Relaxed structures: Fd-3m Ti2C(100) on Imma BaAg2(121)

3 cells of Ti2C(100) on 2 of BaAg2(121), with [011] along [1-11]; the film is strained by +4.4% and −2.4% in the plane and −1.0% along its normal. The learned potential PET-MAD placed the film on the substrate, for up to three pairs of terminations. DFT then relaxed up to 6 Å on each side of the interface, with the rest of the substrate held and the rest of the film rigid, and the same atoms of each slab alone.

The interface (32 Ag, 16 Ba, 36 C and 72 Ti atoms), relaxed in r2SCAN+rVV10:
156
Lattice="6.2887 0 0 -0.9265 18.0395 0 0 0 35.84" pbc="T T F"
Ag 3.943 6.734 6.657
Ag 0.336 15.754 6.657
Ba 2.362 3.676 6.83
Ba 5.043 12.696 6.83
Ba 0.841 7.909 7.043
Ba 3.522 16.929 7.043
Ag 5.41 2.125 7.108
Ag 1.802 11.145 7.108
Ag 1.324 0.433 7.338
Ag 4.005 9.452 7.338
Ag 5.478 4.783 7.905
Ag 1.87 13.803 7.905
Ag 3.428 1.31 9.111
Ag -0.18 10.33 9.111
Ag 1.157 5.629 9.725
Ag 3.838 14.649 9.725
Ba 4.28 7.283 9.908
Ba 0.672 16.303 9.908
Ba 0.283 2.323 10.136
Ag 3.486 3.997 10.084
Ba 2.964 11.343 10.136
Ag -0.122 13.017 10.084
Ag 1.111 8.304 10.709
Ag 3.792 17.324 10.709
Ag 5.499 4.873 11.986
Ag 1.331 13.65 12.374
Ag 0.174 0.033 12.668
Ba -0.046 10.67 12.692
Ag 3.035 9.082 12.795
Ba 3.54 1.697 12.931
Ba 4.32 14.806 12.861
Ba 2.422 5.758 13.031
Ag 5.612 7.436 13.122
Ag 1.198 16.247 13.346
Ag 0.444 2.8 13.368
Ag 3.015 11.895 13.987
Ag 3.267 17.153 14.856
Ag 1.372 8.007 15.111
Ba -0.246 5.018 15.735
Ba 0.706 0.457 15.752
Ba 4.59 9.369 15.78
Ba -0.048 13.849 15.857
Ag 1.555 10.556 15.972
Ag 3.161 3.608 16.81
Ag 3.058 6.515 16.846
Ag 2.951 12.78 16.829
Ag 3.58 0.752 16.995
Ag 2.676 15.653 17.018
Ti 1.248 8.269 18.41
C 0.112 3.69 18.516
C -0.042 6.697 18.509
C -0.311 9.678 18.481
C 0.318 0.695 18.557
Ti 1.122 11.247 18.637
C -0.355 12.73 18.573
C -0.481 15.674 18.554
Ti 5.075 2.168 18.714
Ti 1.652 2.257 18.727
Ti 4.848 5.143 18.719
Ti 1.49 5.239 18.702
Ti 4.514 11.189 18.706
Ti 0.9 17.231 18.726
Ti 4.311 17.157 18.696
Ti 4.69 8.087 18.795
Ti 4.415 14.165 18.783
Ti 1.041 14.244 18.86
Ti 0.34 0.619 20.727
Ti 0.059 3.754 20.721
Ti 0.014 6.645 20.701
Ti -0.268 9.732 20.678
C 1.263 11.166 20.73
Ti -0.314 12.609 20.742
Ti 3.489 0.599 20.778
Ti 3.205 3.773 20.78
C 1.592 5.199 20.76
C 4.769 5.2 20.777
Ti 3.148 6.612 20.781
Ti 2.85 9.753 20.755
C 4.431 11.167 20.76
Ti 2.828 12.592 20.782
Ti -0.541 15.781 20.756
Ti 2.608 15.798 20.791
C 0.999 17.22 20.778
C 4.165 17.222 20.763
Ti 1.709 5.138 22.838
Ti 4.642 5.236 22.845
Ti 1.386 11.135 22.825
Ti 4.316 11.223 22.833
Ti 1.111 17.17 22.848
Ti 4.039 17.259 22.843
C 3.423 0.676 22.869
Ti 1.881 2.13 22.904
Ti 4.794 2.233 22.904
C 3.254 3.687 22.87
C 3.098 6.685 22.872
Ti 1.554 8.134 22.915
Ti 4.474 8.239 22.897
C 2.928 9.684 22.86
C 2.783 12.684 22.869
Ti 1.26 14.149 22.897
Ti 4.168 14.243 22.901
C 2.644 15.709 22.873
Ti 0.216 0.744 24.981
Ti 3.363 0.743 24.967
C 1.762 2.173 24.986
C 4.9 2.174 24.984
Ti 0.157 3.608 24.981
Ti 3.3 3.607 24.967
Ti -0.093 6.757 24.981
Ti 3.054 6.756 24.967
C 1.453 8.186 24.986
C 4.591 8.187 24.984
Ti -0.152 9.621 24.981
Ti 2.991 9.62 24.967
Ti -0.402 12.77 24.981
Ti 2.745 12.769 24.967
C 1.144 14.199 24.986
C 4.282 14.2 24.984
Ti -0.461 15.634 24.981
Ti 2.682 15.634 24.967
C 0.261 0.662 27.071
Ti 5.011 2.131 27.064
Ti 1.646 2.219 27.065
C 0.109 3.684 27.073
Ti 4.844 5.133 27.065
Ti 1.506 5.227 27.065
C -0.048 6.675 27.071
Ti 4.702 8.144 27.064
Ti 1.337 8.232 27.065
C -0.199 9.698 27.073
Ti 4.535 11.146 27.065
Ti 1.197 11.24 27.065
C -0.356 12.688 27.071
Ti 1.028 14.245 27.065
Ti 4.394 14.157 27.064
C -0.508 15.711 27.073
Ti 4.226 17.159 27.065
Ti 0.888 17.253 27.065
Ti 3.469 0.567 29.002
Ti 3.194 3.78 29.007
Ti 3.16 6.58 29.002
Ti 2.885 9.793 29.007
Ti 2.851 12.594 29.002
Ti 2.576 15.806 29.007
Ti 0.308 0.575 29.126
Ti 0.061 3.771 29.128
Ti 0 6.588 29.126
Ti -0.248 9.784 29.128
Ti -0.309 12.601 29.126
Ti -0.557 15.797 29.128
C 1.612 5.192 29.255
C 4.736 5.168 29.258
C 1.303 11.205 29.255
C 4.427 11.181 29.258
C 0.994 17.218 29.255
C 4.119 17.194 29.258

The strained slab of Fd-3m Ti2C(100) alone (36 C and 72 Ti atoms), relaxed in r2SCAN+rVV10:
108
Lattice="6.2887 0 0 -0.9265 18.0395 0 0 0 24" pbc="T T F"
C 0.271 0.683 6.633
C 0.093 3.659 6.632
C -0.038 6.696 6.633
C -0.216 9.672 6.632
C -0.347 12.709 6.633
C -0.524 15.685 6.632
Ti 4.876 5.127 6.789
Ti 1.468 5.227 6.789
Ti 4.567 11.14 6.789
Ti 1.159 11.24 6.789
Ti 4.258 17.154 6.789
Ti 0.85 17.253 6.789
Ti 5.059 2.111 6.858
Ti 1.594 2.23 6.859
Ti 4.751 8.125 6.858
Ti 1.285 8.243 6.859
Ti 4.442 14.138 6.858
Ti 0.976 14.256 6.859
Ti 0.311 0.605 8.82
Ti 3.461 0.578 8.833
Ti 0.053 3.736 8.82
Ti 3.193 3.763 8.833
C 1.584 5.179 8.839
C 4.76 5.176 8.839
Ti 0.003 6.619 8.82
Ti 3.152 6.592 8.833
Ti -0.256 9.749 8.82
Ti 2.884 9.776 8.833
C 1.276 11.192 8.839
C 4.451 11.189 8.839
Ti -0.306 12.632 8.82
Ti 2.843 12.605 8.833
Ti -0.564 15.762 8.82
Ti 2.575 15.789 8.833
C 0.967 17.205 8.839
C 4.142 17.202 8.839
C 3.405 0.665 10.938
C 3.249 3.677 10.938
Ti 1.711 5.131 10.915
Ti 4.634 5.224 10.915
C 3.096 6.678 10.938
C 2.94 9.69 10.938
Ti 1.402 11.144 10.915
Ti 4.325 11.237 10.915
C 2.787 12.691 10.938
C 2.631 15.703 10.938
Ti 1.093 17.157 10.915
Ti 4.016 17.25 10.915
Ti 1.874 2.122 10.972
Ti 4.779 2.22 10.972
Ti 1.565 8.135 10.972
Ti 4.47 8.233 10.972
Ti 1.257 14.149 10.972
Ti 4.162 14.246 10.972
Ti 3.359 0.739 13.037
Ti 3.296 3.603 13.037
Ti 3.05 6.752 13.037
Ti 2.987 9.617 13.037
Ti 2.742 12.765 13.037
Ti 2.678 15.63 13.037
Ti 0.212 0.74 13.051
C 1.758 2.169 13.055
C 4.896 2.17 13.054
Ti 0.153 3.604 13.051
Ti -0.097 6.753 13.051
C 1.449 8.182 13.055
C 4.587 8.183 13.054
Ti -0.156 9.617 13.051
Ti -0.406 12.766 13.051
C 1.14 14.195 13.055
C 4.278 14.196 13.054
Ti -0.465 15.63 13.051
C 0.257 0.658 15.141
Ti 5.007 2.127 15.134
Ti 1.642 2.215 15.134
C 0.105 3.68 15.143
Ti 4.84 5.128 15.135
Ti 1.502 5.223 15.135
C -0.051 6.671 15.141
Ti 4.699 8.14 15.134
Ti 1.333 8.228 15.134
C -0.203 9.694 15.143
Ti 4.531 11.142 15.135
Ti 1.193 11.236 15.135
C -0.36 12.684 15.141
Ti 1.025 14.241 15.134
Ti 4.39 14.153 15.134
C -0.512 15.707 15.143
Ti 0.884 17.249 15.135
Ti 4.222 17.155 15.135
Ti 3.465 0.563 17.072
Ti 3.19 3.776 17.077
Ti 3.156 6.576 17.072
Ti 2.881 9.789 17.077
Ti 2.847 12.59 17.072
Ti 2.572 15.802 17.077
Ti 0.304 0.571 17.196
Ti 0.057 3.767 17.198
Ti -0.004 6.584 17.196
Ti -0.252 9.78 17.198
Ti -0.313 12.597 17.196
Ti -0.561 15.793 17.198
C 1.608 5.188 17.325
C 4.732 5.164 17.328
C 1.299 11.201 17.325
C 4.424 11.177 17.328
C 0.99 17.215 17.325
C 4.115 17.19 17.328
